Relaxed structures from a DFT study of gaseous V(NMe2); name: (dimethylamido)vanadium

They can include metastable forms and fragments. An ion may have rearranged or come apart. Learned potentials proposed many of the starting structures.

The neutral form of V(NMe2) (2 C, 6 H, 1 N and 1 V atoms, quintet), relaxed in ωB97X-D3(BJ):
10
pbc="F F F"
V -1.391 -0.621 1.922
C 1.078 0.16 0.555
N -0.332 -0.147 0.459
C -0.832 -0.05 -0.895
H 1.688 -0.527 -0.051
H 1.297 1.183 0.216
H 1.416 0.075 1.594
H -1.901 -0.289 -0.924
H -0.316 -0.747 -1.572
H -0.706 0.963 -1.305

The cation of V(NMe2) (2 C, 6 H, 1 N and 1 V atoms, charge +1, quartet), relaxed in ωB97X-D3(BJ):
10
pbc="F F F"
V 1.007 -1.726 1.088
C 0.714 1.135 -0.059
N 0.418 -0.242 0.284
C -0.866 -0.77 -0.142
H 1.695 1.409 0.33
H 0.716 1.269 -1.145
H -0.035 1.806 0.374
H -1.712 -0.256 0.324
H -0.953 -1.845 0.177
H -0.984 -0.779 -1.229

The anion of V(NMe2) (2 C, 6 H, 1 N and 1 V atoms, charge -1, quartet), relaxed in ωB97X-D3(BJ):
10
pbc="F F F"
V -1.43 -0.638 1.971
C 1.07 0.153 0.546
N -0.334 -0.147 0.459
C -0.821 -0.042 -0.89
H 1.687 -0.53 -0.068
H 1.303 1.181 0.209
H 1.411 0.062 1.584
H -1.89 -0.279 -0.924
H -0.304 -0.735 -1.581
H -0.693 0.975 -1.307
